Relaxed structures from a DFT study of these cases:
- a 2-atom Ti cluster on bare TiC(100)
- a single Ti adatom on bare TiC(100)
- a 3-atom Ti cluster on bare TiC(100)
- a 4-atom Ti cluster on bare TiC(100)
- a 5-atom Ti cluster on bare TiC(100)
- a 6-atom Ti cluster on bare TiC(100)

They can include metastable forms and reference structures, such as a clean host or a free molecule. Learned potentials proposed many of the starting structures, and made any amorphous part.

A slab (C52Ti58, net moment 1.2 μB), relaxed in RPBE with the first 52 atoms held:
110
Lattice="11.0156 0 0 0 11.0156 0 0 0 25" pbc="T T F"
C 0 0 2
Ti 2.118 0.424 2
C 4.237 0.847 2
Ti 6.355 1.271 2
C 8.474 1.695 2
Ti 10.592 2.118 2
C 1.695 2.542 2
Ti 3.813 2.966 2
C 5.932 3.389 2
Ti 8.05 3.813 2
C 10.168 4.237 2
Ti 1.271 4.66 2
C 3.389 5.084 2
Ti 5.508 5.508 2
C 7.626 5.932 2
Ti 9.745 6.355 2
C 0.847 6.779 2
Ti 2.966 7.202 2
C 5.084 7.626 2
Ti 7.202 8.05 2
C 9.321 8.474 2
Ti 0.424 8.897 2
C 2.542 9.321 2
Ti 4.66 9.745 2
C 6.779 10.168 2
Ti 8.897 10.592 2
Ti 0 0 4.16
C 2.118 0.424 4.16
Ti 4.237 0.847 4.16
C 6.355 1.271 4.16
Ti 8.474 1.695 4.16
C 10.592 2.118 4.16
Ti 1.695 2.542 4.16
C 3.813 2.966 4.16
Ti 5.932 3.389 4.16
C 8.05 3.813 4.16
Ti 10.168 4.237 4.16
C 1.271 4.66 4.16
Ti 3.389 5.084 4.16
C 5.508 5.508 4.16
Ti 7.626 5.932 4.16
C 9.745 6.355 4.16
Ti 0.847 6.779 4.16
C 2.966 7.202 4.16
Ti 5.084 7.626 4.16
C 7.202 8.05 4.16
Ti 9.321 8.474 4.16
C 0.424 8.897 4.16
Ti 2.542 9.321 4.16
C 4.66 9.745 4.16
Ti 6.779 10.168 4.16
C 8.897 10.592 4.16
Ti 8.051 3.805 6.238
Ti 2.113 0.423 6.325
Ti 6.357 1.271 6.306
Ti 10.595 2.115 6.3
Ti 3.798 2.957 6.307
C 5.937 3.386 6.344
C 10.162 4.228 6.343
Ti 1.282 4.66 6.306
Ti 5.497 5.513 6.31
C 7.627 5.928 6.319
Ti 9.748 6.362 6.314
Ti 2.969 7.207 6.318
Ti 7.2 8.056 6.314
Ti 0.427 8.899 6.322
Ti 4.662 9.75 6.335
Ti 8.901 10.581 6.328
C 0.004 0.008 6.369
C 4.244 0.844 6.37
C 8.471 1.702 6.37
C 1.688 2.536 6.359
C 3.388 5.086 6.352
C 0.848 6.784 6.354
C 5.086 7.624 6.38
C 9.319 8.474 6.378
C 2.542 9.322 6.355
C 6.776 10.169 6.387
Ti 5.811 3.377 8.41
Ti 10.265 4.23 8.411
Ti 3.359 5.085 8.447
Ti 7.611 5.958 8.369
Ti 0.878 6.79 8.441
Ti 2.539 9.323 8.448
Ti 4.205 0.835 8.471
Ti 8.524 1.598 8.463
Ti 1.705 2.538 8.465
Ti 5.032 7.633 8.487
Ti 9.366 8.498 8.489
Ti 6.77 10.168 8.493
Ti 0.027 11.004 8.476
C 2.125 0.426 8.589
C 3.792 2.96 8.559
C 1.282 4.658 8.555
C 9.767 6.316 8.638
C 2.959 7.204 8.577
C 0.428 8.905 8.587
C 4.653 9.745 8.591
C 8.909 10.586 8.568
C 5.498 5.474 8.681
C 6.377 1.303 8.814
C 10.563 2.139 8.795
C 7.2 8.055 8.759
C 8.021 3.911 9.344
Ti 6.505 4.956 10.599
Ti 9.259 5.757 10.596
Ti 6.942 2.279 10.661
Ti 9.342 3.063 10.739
Ti 7.334 7.495 10.731
Ti 7.902 4.651 12.719

A slab (C52Ti58, net moment 2.7 μB), relaxed in PBEsol with the first 52 atoms held:
110
Lattice="11.0156 0 0 0 11.0156 0 0 0 25" pbc="T T F"
C 0 0 2
Ti 2.118 0.424 2
C 4.237 0.847 2
Ti 6.355 1.271 2
C 8.474 1.695 2
Ti 10.592 2.118 2
C 1.695 2.542 2
Ti 3.813 2.966 2
C 5.932 3.389 2
Ti 8.05 3.813 2
C 10.168 4.237 2
Ti 1.271 4.66 2
C 3.389 5.084 2
Ti 5.508 5.508 2
C 7.626 5.932 2
Ti 9.745 6.355 2
C 0.847 6.779 2
Ti 2.966 7.202 2
C 5.084 7.626 2
Ti 7.202 8.05 2
C 9.321 8.474 2
Ti 0.424 8.897 2
C 2.542 9.321 2
Ti 4.66 9.745 2
C 6.779 10.168 2
Ti 8.897 10.592 2
Ti 0 0 4.16
C 2.118 0.424 4.16
Ti 4.237 0.847 4.16
C 6.355 1.271 4.16
Ti 8.474 1.695 4.16
C 10.592 2.118 4.16
Ti 1.695 2.542 4.16
C 3.813 2.966 4.16
Ti 5.932 3.389 4.16
C 8.05 3.813 4.16
Ti 10.168 4.237 4.16
C 1.271 4.66 4.16
Ti 3.389 5.084 4.16
C 5.508 5.508 4.16
Ti 7.626 5.932 4.16
C 9.745 6.355 4.16
Ti 0.847 6.779 4.16
C 2.966 7.202 4.16
Ti 5.084 7.626 4.16
C 7.202 8.05 4.16
Ti 9.321 8.474 4.16
C 0.424 8.897 4.16
Ti 2.542 9.321 4.16
C 4.66 9.745 4.16
Ti 6.779 10.168 4.16
C 8.897 10.592 4.16
Ti 8.05 3.803 6.212
C 0.004 0.005 6.314
Ti 2.113 0.422 6.278
C 4.242 0.844 6.315
Ti 6.357 1.27 6.269
C 8.471 1.7 6.311
Ti 10.597 2.113 6.265
C 1.688 2.537 6.305
Ti 3.792 2.957 6.258
C 5.935 3.387 6.281
C 10.164 4.227 6.285
Ti 1.286 4.661 6.258
C 3.386 5.087 6.298
Ti 5.493 5.515 6.264
C 7.627 5.928 6.252
Ti 9.75 6.362 6.266
C 0.849 6.783 6.3
Ti 2.969 7.207 6.272
C 5.085 7.625 6.322
Ti 7.2 8.061 6.271
C 9.321 8.475 6.321
Ti 0.428 8.899 6.275
C 2.542 9.322 6.301
Ti 4.662 9.751 6.287
C 6.777 10.169 6.331
Ti 8.903 10.578 6.277
Ti 5.799 3.383 8.303
Ti 10.271 4.23 8.312
Ti 7.611 5.963 8.255
Ti 0.878 6.788 8.347
Ti 4.202 0.837 8.373
Ti 8.533 1.596 8.362
Ti 1.703 2.539 8.368
Ti 3.36 5.088 8.356
Ti 5.036 7.631 8.388
Ti 9.365 8.493 8.391
Ti 2.539 9.321 8.354
Ti 6.772 10.166 8.398
Ti 0.028 11.003 8.377
C 2.125 0.425 8.479
C 3.786 2.959 8.455
C 1.286 4.659 8.458
C 9.765 6.315 8.512
C 2.959 7.205 8.469
C 0.429 8.902 8.478
C 4.655 9.746 8.486
C 8.909 10.582 8.47
C 10.566 2.138 8.645
C 5.494 5.481 8.56
C 7.202 8.049 8.623
C 6.379 1.311 8.673
C 8.003 3.895 9.134
Ti 6.537 4.923 10.41
Ti 9.264 5.751 10.43
Ti 6.912 2.27 10.476
Ti 9.279 3.136 10.566
Ti 7.352 7.448 10.557
Ti 7.825 4.654 12.443
